Relaxed structures: P6/mmm NbB2(11-20) on Cmcm Hf3AlN(021)

4 cells of NbB2(11-20) on 2 of Hf3AlN(021), with [0001] along [100]; the film is strained by −0.8% and −2.2% in the plane and +0.9% along its normal. The learned potential PET-MAD placed the film on the substrate, for up to three pairs of terminations. DFT then relaxed up to 6 Å on each side of the interface, with the rest of the substrate held and the rest of the film rigid, and the same atoms of each slab alone.

The interface (12 Al, 64 B, 36 Hf, 12 N and 32 Nb atoms), relaxed in r2SCAN+rVV10:
156
Lattice="3.2948 0 0 0 20.9863 0 0 0 40.32" pbc="T T F"
N 1.649 7.806 7.255
N 0.001 18.299 7.255
Hf 1.648 5.856 7.764
Hf 0 16.349 7.764
Al 1.65 0.954 8.042
Al 0.003 11.447 8.042
Hf 0.002 8.505 8.213
Hf 1.649 18.998 8.213
Hf 0 3.26 8.399
Hf 1.648 13.753 8.399
N 1.646 4.33 9.442
N 3.294 14.824 9.442
Hf 3.294 0.204 10.31
Hf 1.647 10.697 10.31
Hf 3.293 5.473 10.403
Hf 1.646 15.967 10.403
Al 1.649 7.794 10.565
Al 0.001 18.287 10.565
Hf 1.649 2.769 11.005
Hf 0.002 13.262 11.005
N 1.647 0.643 11.742
N 0 11.136 11.742
Hf 0 9.031 12.531
Hf 1.647 19.524 12.531
Al 0 4.031 12.916
Al 1.647 14.524 12.916
Hf 1.647 6.339 13.112
Hf 0 16.832 13.112
Hf 0 1.135 13.18
Hf 1.647 11.628 13.18
N 0 7.437 14.137
N 1.647 17.93 14.137
Hf 1.647 3.246 15.095
Hf 0 13.739 15.095
Hf 1.647 8.536 15.162
Hf 0 19.029 15.162
Al 1.585 0.33 15.318
Al 0.062 10.823 15.318
Hf 0.079 5.833 15.748
Hf 1.569 16.327 15.748
N 0.003 3.726 16.559
N 1.645 14.219 16.559
Hf 3.125 1.574 17.21
Hf 1.818 12.067 17.21
Al 1.968 7.088 17.746
Al 2.976 17.582 17.747
Hf 0.345 9.444 17.868
Hf 1.304 19.938 17.868
Hf 1.641 4.125 17.982
Hf 0.006 14.618 17.982
N 2.892 0.083 18.834
N 2.053 10.576 18.834
Hf 1.133 1.353 19.869
Hf 0.517 11.846 19.868
Hf 0.559 6.392 19.997
Hf 1.091 16.884 19.997
Hf 2.249 9.108 20.529
Hf 2.696 19.601 20.529
Al 2.541 3.875 20.735
Al 2.406 14.369 20.736
B 0.697 8.228 22.135
B 0.695 10.027 22.113
B 0.954 18.721 22.135
B 0.956 20.52 22.113
B 0.88 3.026 22.181
B 0.787 4.768 22.207
B 0.771 13.52 22.182
B 0.864 15.262 22.207
Nb 2.559 1.302 22.354
Nb 2.391 6.485 22.38
Nb 2.387 11.796 22.354
Nb 2.555 16.978 22.38
B 0.893 0.387 23.765
B 0.871 2.144 23.797
Nb 2.46 3.892 23.828
B 0.781 5.634 23.815
B 0.756 7.396 23.784
Nb 2.397 9.139 23.764
B 0.758 10.88 23.766
B 0.78 12.637 23.797
Nb 2.486 14.386 23.828
B 0.871 16.127 23.815
B 0.895 17.889 23.784
Nb 2.549 19.633 23.764
B 0.784 8.272 25.345
B 0.783 10.01 25.339
B 0.867 18.765 25.345
B 0.868 20.503 25.339
Nb 2.503 1.265 25.369
B 0.832 3.016 25.363
B 0.815 4.764 25.37
Nb 2.443 6.52 25.385
Nb 2.443 11.758 25.369
B 0.819 13.509 25.363
B 0.837 15.258 25.37
Nb 2.503 17.014 25.385
B 0.842 0.392 26.916
B 0.837 2.141 26.921
Nb 2.472 3.893 26.926
B 0.814 5.643 26.926
B 0.809 7.394 26.919
Nb 2.453 9.142 26.924
B 0.809 10.885 26.916
B 0.815 12.634 26.921
Nb 2.474 14.386 26.926
B 0.837 16.136 26.926
B 0.842 17.888 26.919
Nb 2.493 19.635 26.924
Nb 2.473 1.27 28.489
B 0.826 3.018 28.489
B 0.826 4.767 28.489
Nb 2.473 6.516 28.489
B 0.826 8.265 28.489
B 0.826 10.014 28.489
Nb 2.473 11.763 28.489
B 0.826 13.511 28.489
B 0.826 15.26 28.489
Nb 2.473 17.009 28.489
B 0.826 18.758 28.489
B 0.826 20.507 28.489
B 0.825 0.395 30.04
B 0.824 2.142 30.04
Nb 2.473 3.893 30.041
B 0.825 5.641 30.04
B 0.824 7.389 30.04
Nb 2.473 9.139 30.041
B 0.825 10.888 30.04
B 0.824 12.636 30.04
Nb 2.473 14.386 30.041
B 0.825 16.134 30.04
B 0.824 17.882 30.04
Nb 2.473 19.632 30.041
Nb 2.474 1.269 31.63
B 0.825 3.015 31.607
B 0.825 4.767 31.606
Nb 2.474 6.515 31.63
B 0.825 8.261 31.607
B 0.825 10.014 31.606
Nb 2.474 11.762 31.63
B 0.825 13.508 31.607
B 0.825 15.26 31.606
Nb 2.474 17.008 31.63
B 0.825 18.755 31.607
B 0.825 20.507 31.606
B 0.826 0.413 33.137
B 0.825 2.122 33.137
Nb 2.471 3.89 33.078
B 0.826 5.66 33.137
B 0.825 7.369 33.137
Nb 2.471 9.136 33.078
B 0.826 10.906 33.137
B 0.825 12.615 33.137
Nb 2.471 14.383 33.078
B 0.826 16.153 33.137
B 0.825 17.862 33.137
Nb 2.471 19.629 33.078

The strained slab of P6/mmm NbB2(11-20) alone (64 B and 32 Nb atoms), relaxed in r2SCAN+rVV10:
96
Lattice="3.2948 0 0 0 20.9863 0 0 0 24" pbc="T T F"
B 0.827 3.048 6.536
B 0.827 4.747 6.536
B 0.827 8.295 6.536
B 0.827 9.994 6.536
B 0.827 13.541 6.536
B 0.827 15.24 6.536
B 0.827 18.788 6.536
B 0.827 20.487 6.536
Nb 2.474 1.274 6.615
Nb 2.474 6.521 6.615
Nb 2.474 11.767 6.615
Nb 2.474 17.014 6.615
B 0.827 0.397 8.078
B 0.827 2.152 8.078
Nb 2.474 3.897 8.071
B 0.827 5.643 8.078
B 0.827 7.399 8.078
Nb 2.474 9.144 8.071
B 0.827 10.89 8.078
B 0.827 12.645 8.078
Nb 2.474 14.391 8.071
B 0.827 16.136 8.078
B 0.827 17.892 8.078
Nb 2.474 19.637 8.071
Nb 2.474 1.274 9.645
Nb 2.474 6.521 9.645
Nb 2.474 11.767 9.645
Nb 2.474 17.014 9.645
B 0.827 3.021 9.651
B 0.827 4.774 9.651
B 0.827 8.268 9.651
B 0.827 10.021 9.651
B 0.827 13.514 9.651
B 0.827 15.267 9.651
B 0.827 18.761 9.651
B 0.827 20.514 9.651
B 0.827 0.396 11.215
B 0.827 2.152 11.215
Nb 2.474 3.897 11.194
B 0.827 5.643 11.215
B 0.827 7.399 11.215
Nb 2.474 9.144 11.194
B 0.827 10.889 11.215
B 0.827 12.646 11.215
Nb 2.474 14.391 11.194
B 0.827 16.136 11.215
B 0.827 17.892 11.215
Nb 2.474 19.637 11.194
Nb 2.474 1.274 12.779
B 0.827 3.023 12.779
B 0.827 4.772 12.779
Nb 2.474 6.521 12.779
B 0.827 8.27 12.779
B 0.827 10.018 12.779
Nb 2.474 11.767 12.779
B 0.827 13.516 12.779
B 0.827 15.265 12.779
Nb 2.474 17.014 12.779
B 0.827 18.763 12.779
B 0.827 20.512 12.779
B 0.826 0.399 14.33
B 0.826 2.147 14.329
Nb 2.474 3.897 14.331
B 0.826 5.646 14.33
B 0.826 7.394 14.329
Nb 2.474 9.144 14.331
B 0.826 10.893 14.33
B 0.826 12.64 14.329
Nb 2.474 14.39 14.331
B 0.826 16.139 14.33
B 0.826 17.887 14.329
Nb 2.474 19.637 14.331
Nb 2.475 1.273 15.92
B 0.826 3.019 15.896
B 0.826 4.772 15.896
Nb 2.475 6.52 15.92
B 0.826 8.266 15.896
B 0.826 10.018 15.896
Nb 2.475 11.766 15.92
B 0.826 13.512 15.896
B 0.826 15.265 15.896
Nb 2.475 17.013 15.92
B 0.826 18.759 15.896
B 0.826 20.512 15.896
B 0.827 0.418 17.427
B 0.827 2.127 17.427
Nb 2.473 3.894 17.368
B 0.827 5.664 17.427
B 0.827 7.374 17.427
Nb 2.473 9.141 17.368
B 0.827 10.911 17.427
B 0.827 12.62 17.427
Nb 2.473 14.387 17.368
B 0.827 16.157 17.427
B 0.827 17.867 17.427
Nb 2.473 19.634 17.368

The interface (12 Al, 64 B, 36 Hf, 12 N and 32 Nb atoms), relaxed in r2SCAN+rVV10:
156
Lattice="3.2948 0 0 0 20.9863 0 0 0 38.4" pbc="T T F"
Hf 3.291 7.714 6.643
Hf 1.644 18.207 6.643
Hf 1.646 2.42 6.745
Hf 3.293 12.913 6.745
Al 0.003 4.808 6.755
Al 1.651 15.301 6.755
Hf 1.645 10.24 7.304
Hf 3.293 20.734 7.304
N 1.645 8.093 8.062
N 3.292 18.586 8.062
Hf 1.648 6.003 8.847
Hf 0.001 16.496 8.847
Al 1.651 1.015 9.255
Hf 0 3.307 9.326
Al 0.004 11.508 9.255
Hf 1.647 13.8 9.326
Hf 3.292 8.596 9.47
Hf 1.644 19.089 9.47
N 1.647 4.386 10.421
N 0 14.879 10.421
Hf 0 0.178 11.381
Hf 0 5.48 11.438
Hf 1.647 10.671 11.381
Hf 1.647 15.973 11.438
Al 1.647 7.788 11.635
Al 0 18.281 11.635
Hf 1.647 2.788 12.02
Hf 0 13.281 12.02
N 1.647 0.663 12.797
N 0 11.156 12.797
Hf 0 9.031 13.575
Hf 1.647 19.524 13.575
Al 0 4.031 13.96
Al 1.647 14.524 13.96
Hf 0 1.135 14.224
Hf 1.647 6.339 14.156
Hf 1.647 11.628 14.224
Hf 0 16.832 14.156
N 3.242 7.426 15.189
N 1.7 17.919 15.19
Hf 1.743 3.268 16.118
Hf 3.198 13.761 16.118
Hf 1.548 8.51 16.248
Hf 0.1 19.003 16.248
Al 1.796 0.305 16.382
Al 3.145 10.798 16.382
Hf 3.234 5.821 16.765
Hf 1.708 16.315 16.766
N 0.2 3.773 17.566
N 1.447 14.266 17.566
Hf 0.287 1.645 18.184
Hf 1.36 12.138 18.184
Al 1.287 7.046 18.73
Al 0.358 17.54 18.729
Hf 2.787 9.313 19.142
Hf 2.154 19.807 19.142
Hf 2.067 4.091 19.187
Hf 2.875 14.584 19.187
N 0.528 0.287 19.696
N 1.118 10.78 19.696
B 0.977 8.247 20.79
B 0.669 18.74 20.789
Nb 2.272 1.359 20.91
B 0.634 3.077 20.852
B 1.008 9.97 20.925
Nb 2.669 11.852 20.91
B 1.011 13.57 20.852
B 0.638 20.463 20.925
B 0.701 4.78 20.957
Nb 2.574 6.535 20.98
B 0.945 15.273 20.957
Nb 2.366 17.028 20.979
B 0.703 2.182 22.448
B 0.902 7.423 22.42
B 0.943 12.675 22.448
B 0.744 17.916 22.42
B 0.703 0.436 22.453
Nb 2.379 3.904 22.479
B 0.833 5.675 22.465
Nb 2.576 9.158 22.45
B 0.943 10.929 22.453
Nb 2.561 14.397 22.479
B 0.813 16.168 22.465
Nb 2.364 19.651 22.45
Nb 2.395 1.305 24.014
B 0.757 3.046 24.019
B 0.793 4.8 24.033
Nb 2.49 6.549 24.024
B 0.877 8.298 24.004
B 0.893 10.045 24.012
Nb 2.545 11.798 24.014
B 0.888 13.539 24.019
B 0.853 15.293 24.033
Nb 2.45 17.042 24.024
B 0.769 18.791 24.004
B 0.752 20.538 24.012
B 0.785 0.424 25.574
B 0.79 2.174 25.579
Nb 2.443 3.912 25.579
B 0.823 5.676 25.578
B 0.84 7.423 25.576
Nb 2.497 9.173 25.579
B 0.861 10.917 25.574
B 0.856 12.667 25.579
Nb 2.497 14.405 25.579
B 0.823 16.169 25.578
B 0.806 17.916 25.576
Nb 2.444 19.666 25.579
Nb 2.47 1.302 27.143
B 0.823 3.051 27.143
B 0.823 4.8 27.143
Nb 2.47 6.549 27.143
B 0.823 8.298 27.143
B 0.823 10.046 27.143
Nb 2.47 11.795 27.143
B 0.823 13.544 27.143
B 0.823 15.293 27.143
Nb 2.47 17.042 27.143
B 0.823 18.791 27.143
B 0.823 20.54 27.143
B 0.822 0.427 28.694
B 0.822 2.175 28.694
Nb 2.471 3.925 28.695
B 0.822 5.674 28.694
B 0.822 7.422 28.694
Nb 2.471 9.172 28.695
B 0.822 10.921 28.694
B 0.822 12.668 28.694
Nb 2.471 14.418 28.695
B 0.822 16.167 28.694
B 0.822 17.915 28.694
Nb 2.471 19.665 28.695
Nb 2.471 1.301 30.284
B 0.822 3.047 30.261
B 0.822 4.8 30.261
Nb 2.471 6.548 30.284
B 0.822 8.294 30.261
B 0.822 10.046 30.261
Nb 2.471 11.794 30.284
B 0.822 13.54 30.261
B 0.822 15.293 30.261
Nb 2.471 17.041 30.284
B 0.822 18.787 30.261
B 0.822 20.54 30.261
Nb 2.469 3.922 31.732
Nb 2.469 9.169 31.732
Nb 2.469 14.415 31.732
Nb 2.469 19.662 31.732
B 0.823 0.446 31.791
B 0.823 2.155 31.791
B 0.823 5.692 31.791
B 0.823 7.402 31.791
B 0.823 10.939 31.791
B 0.823 12.648 31.791
B 0.823 16.185 31.791
B 0.823 17.895 31.791

The interface (12 Al, 64 B, 36 Hf, 12 N and 32 Nb atoms), relaxed in r2SCAN+rVV10:
156
Lattice="3.2948 0 0 0 20.9863 0 0 0 38.4" pbc="T T F"
Hf 3.293 2.961 6.506
Hf 1.646 13.454 6.506
Al 1.648 8.483 6.673
Al 0 18.976 6.673
Hf 1.645 0.334 6.974
Hf 3.293 10.828 6.974
Hf 1.647 5.51 7.055
Hf 0 16.003 7.055
N 3.293 1.378 8.069
N 1.645 11.871 8.069
Hf 0.001 7.625 8.922
Hf 1.648 18.118 8.922
Hf 1.645 2.42 9.109
Hf 3.292 12.913 9.109
Al 0.002 4.727 9.203
Al 1.65 15.22 9.203
Hf 1.649 10.222 9.588
Hf 0.001 20.715 9.588
N 1.648 8.099 10.369
N 0.001 18.592 10.369
Hf 1.649 5.971 11.147
Hf 0.002 16.464 11.147
Al 1.647 0.975 11.548
Al 0 11.468 11.548
Hf 0 3.283 11.745
Hf 1.647 13.776 11.745
Hf 0 8.572 11.812
Hf 1.647 19.066 11.812
N 1.647 4.381 12.77
N 0 14.875 12.77
Hf 0 0.19 13.727
Hf 1.647 10.683 13.727
Hf 0 5.48 13.795
Hf 1.647 15.973 13.795
Al 1.647 7.788 13.991
Al 0 18.281 13.991
Hf 1.647 2.788 14.376
Hf 0 13.281 14.376
N 1.63 0.686 15.187
N 0.017 11.18 15.186
Hf 3.16 9.045 15.884
Hf 1.783 19.537 15.884
Al 3.126 4.104 16.266
Al 1.816 14.595 16.265
Hf 3.264 1.07 16.629
Hf 1.392 6.467 16.564
Hf 1.677 11.564 16.628
Hf 0.256 16.959 16.564
N 2.918 7.625 17.581
N 2.026 18.118 17.582
Hf 1.026 3.238 18.604
Hf 1.144 8.946 18.583
Hf 0.629 13.73 18.609
Hf 0.507 19.44 18.584
N 2.647 4.351 19.064
N 2.304 14.848 19.06
Al 2.37 0.87 19.429
Hf 2.713 6.374 19.431
Al 2.585 11.356 19.419
Hf 2.235 16.87 19.434
B 0.78 0.399 21.026
B 0.88 2.13 20.966
B 0.965 7.415 20.982
B 0.875 10.894 21.024
B 0.774 12.625 20.967
B 0.689 17.909 20.984
Nb 2.555 3.9 21.141
Nb 2.394 14.394 21.141
B 0.939 5.69 21.152
Nb 2.562 9.153 21.174
B 0.715 16.184 21.152
Nb 2.387 19.646 21.175
Nb 2.49 1.292 22.646
B 0.869 3.028 22.61
B 0.885 4.777 22.647
Nb 2.548 6.542 22.648
B 0.892 8.288 22.629
B 0.871 10.03 22.623
Nb 2.458 11.785 22.646
B 0.785 13.521 22.61
B 0.769 15.27 22.648
Nb 2.401 17.035 22.649
B 0.762 18.78 22.63
B 0.783 20.523 22.624
B 0.823 0.417 24.189
B 0.839 2.163 24.187
Nb 2.505 3.913 24.225
B 0.868 5.664 24.211
B 0.868 7.413 24.202
Nb 2.504 9.166 24.212
B 0.831 10.91 24.189
B 0.815 12.657 24.187
Nb 2.444 14.406 24.225
B 0.785 16.157 24.212
B 0.786 17.906 24.203
Nb 2.444 19.659 24.213
Nb 2.474 1.294 25.753
B 0.839 3.038 25.762
B 0.844 4.79 25.768
Nb 2.494 6.545 25.77
B 0.844 8.288 25.762
B 0.837 10.039 25.763
Nb 2.474 11.787 25.753
B 0.815 13.531 25.762
B 0.81 15.283 25.768
Nb 2.454 17.038 25.77
B 0.81 18.781 25.762
B 0.817 20.533 25.763
B 0.827 0.418 27.331
B 0.827 2.167 27.331
Nb 2.475 3.916 27.331
B 0.827 5.665 27.331
B 0.827 7.413 27.331
Nb 2.475 9.162 27.331
B 0.827 10.911 27.331
B 0.827 12.66 27.331
Nb 2.475 14.409 27.331
B 0.827 16.158 27.331
B 0.827 17.907 27.331
Nb 2.475 19.655 27.331
Nb 2.475 1.292 28.883
B 0.826 3.041 28.882
B 0.826 4.789 28.882
Nb 2.475 6.539 28.883
B 0.826 8.287 28.882
B 0.826 10.035 28.882
Nb 2.475 11.785 28.883
B 0.826 13.534 28.882
B 0.826 15.282 28.882
Nb 2.475 17.032 28.883
B 0.826 18.781 28.882
B 0.826 20.528 28.882
B 0.826 0.414 30.449
B 0.826 2.167 30.448
B 0.826 5.661 30.449
B 0.826 7.413 30.448
B 0.826 10.908 30.449
B 0.826 12.66 30.448
B 0.826 16.154 30.449
B 0.826 17.907 30.448
Nb 2.475 3.915 30.472
Nb 2.475 9.161 30.472
Nb 2.475 14.408 30.472
Nb 2.475 19.654 30.472
Nb 2.473 1.289 31.92
Nb 2.473 6.536 31.92
Nb 2.473 11.782 31.92
Nb 2.473 17.029 31.92
B 0.827 3.059 31.979
B 0.827 4.768 31.979
B 0.827 8.306 31.979
B 0.827 10.015 31.979
B 0.827 13.552 31.979
B 0.827 15.262 31.979
B 0.827 18.799 31.979
B 0.827 20.508 31.979
